Relaxed structures: Rh(001) on LaScO3(001) (orthorhombic perovskite structure)

The metal film is strained to fit the substrate, and the learned potential PET-MAD placed it. DFT then relaxed the substrate's upper half and the film's two nearest planes, with the rest of the film rigid.

The substrate's slab alone (16 La, 48 O and 16 Sc atoms), relaxed in r2SCAN+rVV10:
80
Lattice="5.7757 0 0 0 16.1427 0 0 0 28.8034" pbc="T T F"
O 3.713 4.114 5.5
O 3.713 8.003 5.502
O 3.713 12.186 5.5
O 3.713 16.075 5.502
O 0.271 2.022 5.806
O 0.271 10.094 5.806
La 2.684 2.023 6.149
La 2.684 10.095 6.149
La 2.697 6.058 6.321
La 2.697 14.129 6.321
Sc 5.529 0.083 6.372
Sc 5.529 3.96 6.371
Sc 5.529 8.155 6.372
Sc 5.529 12.032 6.371
O 0.149 6.058 6.53
O 0.149 14.13 6.53
O 1.63 0.295 7.516
O 1.631 3.757 7.514
O 1.63 8.366 7.516
O 1.631 11.828 7.514
O 4.667 0.357 8.128
O 4.666 3.684 8.126
O 4.667 8.428 8.128
O 4.666 11.755 8.126
O 3.124 6.056 8.607
O 3.124 14.128 8.607
Sc 2.877 -0.001 9.166
La 0.253 2.021 9.157
Sc 2.877 4.042 9.165
La 5.584 6.056 9.18
Sc 2.877 8.07 9.166
La 0.253 10.093 9.157
Sc 2.877 12.114 9.165
La 5.584 14.127 9.18
O 2.703 2.02 9.693
O 2.703 10.092 9.693
O 1.18 4.453 10.339
O 1.18 7.654 10.339
O 1.18 12.525 10.339
O 1.18 15.725 10.339
O 4.077 4.5 10.844
O 4.076 7.611 10.845
O 4.077 12.572 10.844
O 4.076 15.682 10.845
O 5.572 2.019 11.5
O 5.572 10.091 11.5
Sc 5.756 4.046 12.024
La 2.694 6.056 12.012
Sc 5.756 8.064 12.024
Sc 5.756 12.118 12.024
La 2.694 14.127 12.012
Sc 5.756 16.136 12.024
La 3.129 2.02 12.051
La 3.129 10.092 12.051
O 0.239 6.055 12.599
O 0.239 14.127 12.599
O 1.762 0.365 13.073
O 1.761 3.674 13.074
O 1.762 8.436 13.073
O 1.761 11.745 13.074
O 4.498 0.292 13.664
O 4.497 3.746 13.662
O 4.498 8.363 13.664
O 4.497 11.817 13.662
O 3.03 6.055 14.688
O 3.03 14.126 14.688
Sc 2.63 0.08 14.826
Sc 2.63 3.959 14.826
Sc 2.63 8.152 14.826
Sc 2.63 12.03 14.826
La 5.578 6.056 14.879
La 5.578 14.127 14.879
La 5.567 2.019 15.023
La 5.567 10.091 15.023
O 3.154 2.02 15.382
O 3.154 10.091 15.382
O 0.811 4.107 15.689
O 0.812 8.003 15.69
O 0.811 12.178 15.689
O 0.812 16.075 15.69

The strained film alone (52 Rh atoms), relaxed in r2SCAN+rVV10:
52
Lattice="5.7757 0 0 0 16.1427 0 0 0 28.8034" pbc="T T F"
Rh 2.221 0.605 17.841
Rh 4.442 1.847 17.841
Rh 0.888 3.089 17.841
Rh 3.109 4.331 17.841
Rh 5.331 5.572 17.841
Rh 1.777 6.814 17.841
Rh 3.998 8.056 17.841
Rh 0.444 9.298 17.841
Rh 2.665 10.539 17.841
Rh 4.887 11.781 17.841
Rh 1.332 13.023 17.841
Rh 3.554 14.265 17.841
Rh -0.001 15.506 17.841
Rh 0.444 1.227 19.669
Rh 2.666 2.468 19.669
Rh 4.887 3.71 19.669
Rh 1.333 4.952 19.669
Rh 3.554 6.194 19.669
Rh 0 7.435 19.669
Rh 2.222 8.677 19.669
Rh 4.443 9.919 19.669
Rh 0.889 11.161 19.669
Rh 3.11 12.402 19.669
Rh 5.332 13.644 19.669
Rh 1.777 14.886 19.669
Rh 3.999 16.128 19.669
Rh 2.221 0.606 21.565
Rh 4.443 1.847 21.565
Rh 0.889 3.089 21.565
Rh 3.11 4.331 21.565
Rh 5.332 5.573 21.565
Rh 1.777 6.815 21.565
Rh 3.999 8.056 21.565
Rh 0.444 9.298 21.565
Rh 2.666 10.54 21.565
Rh 4.887 11.781 21.565
Rh 1.333 13.023 21.565
Rh 3.554 14.265 21.565
Rh 0 15.507 21.565
Rh 0.444 1.227 23.459
Rh 2.666 2.468 23.459
Rh 4.887 3.71 23.459
Rh 1.333 4.952 23.459
Rh 3.554 6.194 23.459
Rh 0 7.435 23.459
Rh 2.221 8.677 23.459
Rh 4.443 9.919 23.459
Rh 0.889 11.161 23.459
Rh 3.11 12.402 23.459
Rh 5.332 13.644 23.459
Rh 1.777 14.886 23.459
Rh 3.999 16.128 23.459
